Relaxed structures: Hg0.3125Mg0.6875Se0.1875Te0.8125/MgTe on Hg0.625Zn0.375Te(001)

Each layer is strained to the substrate's lattice, and an alloy is one quasirandom cell.

Bulk Hg0.3125Mg0.6875Se0.1875Te0.8125, strained in its (001) plane (5 Hg, 11 Mg, 3 Se and 13 Te atoms), relaxed in r2SCAN+rVV10:
32
Lattice="9.0071 0 0 0 9.0071 0 0 0 12.8245" pbc="T T T"
Hg 4.528 8.943 0.711
Hg 8.988 8.975 0.709
Hg 4.538 4.545 0.791
Mg 8.864 4.532 0.917
Te 2.221 4.54 2.401
Se 6.758 4.536 2.393
Te 6.754 8.938 2.422
Te 2.261 9.001 2.406
Mg 6.777 6.586 3.942
Mg 2.278 2.281 4.003
Hg 6.766 2.29 3.966
Mg 2.279 6.754 4.055
Te 4.567 6.731 5.621
Te 8.985 6.719 5.614
Te 0.031 2.295 5.67
Te 4.5 2.309 5.662
Mg 4.532 0.003 7.207
Mg 8.979 8.98 7.219
Mg 4.642 4.532 7.325
Mg 8.883 4.536 7.336
Te 2.269 4.59 8.78
Se 6.748 4.552 8.836
Te 2.259 8.938 8.823
Te 6.746 8.99 8.868
Mg 6.781 2.39 10.267
Hg 2.222 2.283 10.402
Mg 6.616 6.648 10.414
Mg 2.367 6.731 10.544
Te 4.575 2.277 11.959
Te 8.928 2.341 12.024
Se 4.533 6.719 11.952
Te 8.961 6.652 11.951

A superlattice of the two layers (9 Hg, 39 Mg, 4 Se and 44 Te atoms), relaxed in r2SCAN:
96
Lattice="9.0071 0 0 0 9.0071 0 0 0 38.8817" pbc="T T T"
Hg 0.009 9.003 0.721
Hg 4.528 4.51 0.811
Hg 4.491 9.003 0.77
Mg 8.857 4.497 0.885
Te 2.19 4.514 2.412
Se 6.769 4.516 2.386
Te 6.766 8.966 2.419
Te 2.24 0.009 2.478
Mg 6.755 6.593 3.905
Mg 2.249 2.294 4.05
Hg 6.784 2.294 3.999
Mg 2.255 6.733 4.059
Te 4.558 6.727 5.601
Te 8.954 6.724 5.606
Te 0.026 2.309 5.728
Te 4.497 2.308 5.672
Mg 4.529 9 7.197
Mg 8.977 8.974 7.228
Mg 4.639 4.54 7.314
Mg 8.877 4.569 7.353
Te 2.273 4.615 8.781
Se 6.739 4.553 8.834
Te 2.262 8.927 8.818
Te 6.74 8.977 8.862
Mg 6.78 2.382 10.244
Hg 2.222 2.288 10.374
Mg 6.635 6.642 10.41
Mg 2.384 6.744 10.56
Te 4.58 2.273 11.936
Te 8.971 6.633 11.944
Se 4.555 6.71 11.939
Te 8.924 2.341 12.003
Hg 4.544 8.938 13.509
Hg 8.98 8.97 13.503
Hg 4.541 4.536 13.598
Mg 8.862 4.518 13.736
Te 2.221 4.536 15.212
Se 6.76 4.539 15.216
Te 6.757 8.925 15.239
Te 2.265 8.986 15.18
Mg 2.285 2.253 16.767
Hg 6.757 2.286 16.774
Mg 6.756 6.584 16.767
Mg 2.267 6.766 16.843
Te 0.057 2.268 18.432
Te 4.534 6.746 18.434
Te 8.992 6.745 18.423
Te 4.477 2.273 18.46
Mg 8.996 9.004 20.044
Mg 0.01 4.514 20.074
Mg 4.506 4.521 20.09
Mg 4.527 9.002 20.056
Te 2.255 -0.001 21.671
Te 6.765 0.006 21.699
Te 2.254 4.508 21.713
Te 6.766 4.505 21.705
Mg 2.256 2.243 23.322
Mg 6.762 2.254 23.332
Mg 2.255 6.768 23.328
Mg 6.763 6.76 23.329
Te 0.008 2.251 24.959
Te 4.506 2.251 24.956
Te 0.005 6.76 24.961
Te 4.508 6.76 24.956
Mg 0.003 0.003 26.592
Mg 4.507 0.002 26.589
Mg 0.004 4.505 26.589
Mg 4.506 4.505 26.586
Te 2.256 0 28.218
Te 6.757 0.001 28.22
Te 2.256 4.505 28.219
Te 6.757 4.505 28.221
Mg 2.256 2.252 29.848
Mg 6.755 2.251 29.851
Mg 2.255 6.757 29.85
Mg 6.756 6.758 29.853
Te 0.004 2.247 31.476
Te 4.503 2.245 31.484
Te 0.004 6.761 31.48
Te 4.503 6.763 31.486
Mg 0.009 0.003 33.117
Mg 4.495 0.001 33.131
Mg 0.001 4.503 33.1
Mg 4.505 4.503 33.104
Te 6.762 0.005 34.743
Te 2.251 4.5 34.729
Te 6.758 4.502 34.728
Te 2.246 0.004 34.777
Mg 2.236 2.273 36.395
Mg 6.777 2.255 36.37
Mg 2.229 6.735 36.38
Mg 6.781 6.755 36.359
Te 4.518 2.266 37.975
Te 8.998 2.335 38.02
Te 4.514 6.745 37.959
Te 8.998 6.664 38.014
